Relaxed structures: R3m GeTe(11-20) on Fm-3m CrN(100)

2 cells of GeTe(11-20) on 3 of CrN(100), with [2-201] along [01-1]; the film is strained by +4.4% and −4.6% in the plane and −0.5% along its normal. The learned potential PET-MAD placed the film on the substrate, for up to three pairs of terminations. DFT then relaxed up to 6 Å on each side of the interface, with the rest of the substrate held and the rest of the film rigid, and the same atoms of each slab alone.

The interface (66 Cr, 22 Ge, 66 N and 22 Te atoms), relaxed in r2SCAN+rVV10:
176
Lattice="0 5.7655 0 -8.9559 0 0 0 0 57.6" pbc="T T F"
N -7.463 0.397 6.657
N -4.478 0.397 6.657
N -1.493 0.397 6.657
Cr -5.971 1.839 6.657
Cr -2.985 1.839 6.657
Cr 0 1.839 6.657
N -7.463 3.28 6.657
N -4.478 3.28 6.657
N -1.493 3.28 6.657
Cr -5.971 4.721 6.657
Cr -2.985 4.721 6.657
Cr 0 4.721 6.657
Cr -7.463 0.502 8.729
Cr -4.478 0.502 8.729
Cr -1.493 0.502 8.729
N -5.971 1.943 8.729
N -2.985 1.943 8.729
N 0 1.943 8.729
Cr -7.463 3.385 8.729
Cr -4.478 3.385 8.729
Cr -1.493 3.385 8.729
N -5.971 4.826 8.729
N -2.985 4.826 8.729
N 0 4.826 8.729
N -7.463 0.606 10.802
N -4.478 0.606 10.802
N -1.493 0.606 10.802
Cr -5.971 2.048 10.802
Cr -2.985 2.048 10.802
Cr 0 2.048 10.802
N -7.463 3.489 10.802
N -4.478 3.489 10.802
N -1.493 3.489 10.802
Cr -5.971 4.93 10.802
Cr -2.985 4.93 10.802
Cr 0 4.93 10.802
Cr -7.463 0.711 12.874
Cr -4.478 0.711 12.874
Cr -1.493 0.711 12.874
N -5.971 2.152 12.874
N -2.985 2.152 12.874
N 0 2.152 12.874
Cr -7.463 3.593 12.874
Cr -4.478 3.593 12.874
Cr -1.493 3.593 12.874
N -5.971 5.035 12.874
N -2.985 5.035 12.874
N 0 5.035 12.874
N -7.463 0.815 14.947
N -4.478 0.815 14.947
N -1.493 0.815 14.947
Cr -5.971 2.256 14.947
Cr -2.985 2.256 14.947
Cr 0 2.256 14.947
N -7.463 3.698 14.947
N -4.478 3.698 14.947
N -1.493 3.698 14.947
Cr -5.971 5.139 14.947
Cr -2.985 5.139 14.947
Cr 0 5.139 14.947
Cr -7.463 0.919 17.019
Cr -4.478 0.919 17.019
Cr -1.493 0.919 17.019
N -5.971 2.361 17.019
N -2.985 2.361 17.019
N 0 2.361 17.019
Cr -7.463 3.802 17.019
Cr -4.478 3.802 17.019
Cr -1.493 3.802 17.019
N -5.971 5.244 17.019
N -2.985 5.244 17.019
N 0 5.244 17.019
N -7.463 1.024 19.091
N -4.478 1.024 19.091
N -1.493 1.024 19.091
Cr -5.971 2.465 19.091
Cr -2.985 2.465 19.091
Cr 0 2.465 19.091
N -7.463 3.906 19.091
N -4.478 3.906 19.091
N -1.493 3.906 19.091
Cr -5.971 5.348 19.091
Cr -2.985 5.348 19.091
Cr 0 5.348 19.091
Cr -7.463 1.128 21.164
Cr -4.478 1.128 21.164
Cr -1.493 1.128 21.164
N -5.971 2.57 21.164
N -2.985 2.57 21.164
N 0 2.57 21.164
Cr -7.463 4.011 21.164
Cr -4.478 4.011 21.164
Cr -1.493 4.011 21.164
N -5.971 5.452 21.164
N -2.985 5.452 21.164
N 0 5.452 21.164
N -7.465 1.229 23.209
N -4.481 1.232 23.217
N -1.497 1.23 23.214
Cr -5.974 2.671 23.218
Cr -2.984 2.664 23.231
Cr -0.009 2.661 23.239
N -7.465 4.115 23.207
N -4.481 4.112 23.212
N -1.497 4.113 23.213
Cr -2.983 5.544 23.243
Cr -0.006 5.543 23.24
Cr -5.975 5.551 23.224
Cr -7.48 1.341 25.299
Cr -4.474 1.337 25.302
Cr -1.501 1.328 25.339
N -5.976 2.769 25.314
N -2.99 2.771 25.334
N -0.009 2.781 25.297
Cr -7.482 4.214 25.298
Cr -4.475 4.224 25.296
Cr -1.492 4.212 25.333
N -5.975 5.655 25.318
N -2.988 5.661 25.311
N -0.009 5.66 25.319
N -7.457 1.44 27.303
N -4.505 1.437 27.329
N -1.501 1.436 27.349
Cr -5.986 2.885 27.279
N -7.454 4.311 27.3
N -4.503 4.313 27.306
N -1.503 4.319 27.341
Cr -5.98 5.761 27.298
Cr -3.008 2.885 27.366
Cr -0.024 2.865 27.395
Cr -8.931 5.749 27.384
Cr -2.992 5.754 27.388
Ge -8.53 2.708 29.962
Ge -3.612 2.611 30.085
Te -8.311 5.746 30.137
Te -3.546 5.708 30.079
Te -5.827 2.847 31.756
Ge -6.158 5.702 31.929
Te -1.468 2.872 31.972
Ge -1.6 5.671 31.978
Ge -4.053 2.768 34.007
Te -8.122 5.744 34.031
Ge -8.465 2.766 34.146
Te -3.723 5.734 34.071
Te -5.953 2.846 36.091
Te -1.475 2.846 36.091
Ge -6.281 5.654 36.088
Ge -1.803 5.654 36.088
Ge -8.52 2.771 38.165
Ge -4.042 2.771 38.165
Te -8.192 5.729 38.167
Te -3.714 5.729 38.167
Te -5.953 2.846 40.245
Te -1.475 2.846 40.245
Ge -6.281 5.654 40.242
Ge -1.803 5.654 40.242
Ge -8.52 2.771 42.319
Ge -4.042 2.771 42.319
Te -8.192 5.729 42.322
Te -3.714 5.729 42.322
Te -5.953 2.846 44.399
Te -1.475 2.846 44.399
Ge -6.281 5.654 44.396
Ge -1.803 5.654 44.396
Ge -8.437 2.712 46.323
Ge -3.959 2.712 46.323
Te -8.124 5.728 46.468
Te -3.646 5.728 46.468
Te -5.885 2.87 48.47
Te -1.407 2.87 48.47
Ge -6.106 5.699 48.783
Ge -1.628 5.699 48.783
Ge -8.194 2.691 50.208
Ge -3.717 2.691 50.208
Te -8.158 0.028 50.648
Te -3.68 0.028 50.648

The strained slab of R3m GeTe(11-20) alone (22 Ge and 22 Te atoms), relaxed in r2SCAN+rVV10:
44
Lattice="0 5.7655 0 -8.9559 0 0 0 0 34.56" pbc="T T F"
Te -8.221 5.572 6.867
Te -3.744 5.572 6.869
Ge -8.202 2.944 7.291
Ge -3.726 2.942 7.288
Ge -6.21 5.658 8.761
Ge -1.733 5.657 8.761
Te -5.911 2.743 9.011
Te -1.435 2.742 9.007
Te -8.159 5.651 11.028
Te -3.68 5.658 11.028
Ge -8.524 2.84 11.176
Ge -4.044 2.85 11.177
Te -6.001 2.8 13.131
Te -1.523 2.8 13.131
Ge -6.33 5.607 13.129
Ge -1.852 5.607 13.129
Ge -8.569 2.725 15.206
Ge -4.091 2.725 15.206
Te -8.241 5.683 15.208
Te -3.763 5.683 15.208
Te -6.001 2.8 17.285
Te -1.523 2.8 17.285
Ge -6.33 5.607 17.283
Ge -1.852 5.607 17.283
Ge -8.569 2.725 19.36
Ge -4.091 2.725 19.36
Te -8.241 5.683 19.362
Te -3.763 5.683 19.362
Te -6.001 2.8 21.439
Te -1.523 2.8 21.439
Ge -6.33 5.607 21.437
Ge -1.852 5.607 21.437
Ge -8.486 2.666 23.363
Ge -4.008 2.666 23.363
Te -8.173 5.682 23.509
Te -3.695 5.682 23.509
Te -5.933 2.824 25.51
Te -1.455 2.824 25.51
Ge -6.154 5.653 25.823
Ge -1.676 5.653 25.823
Ge -8.243 2.644 27.248
Ge -3.765 2.644 27.248
Te -8.207 5.747 27.688
Te -3.729 5.747 27.688
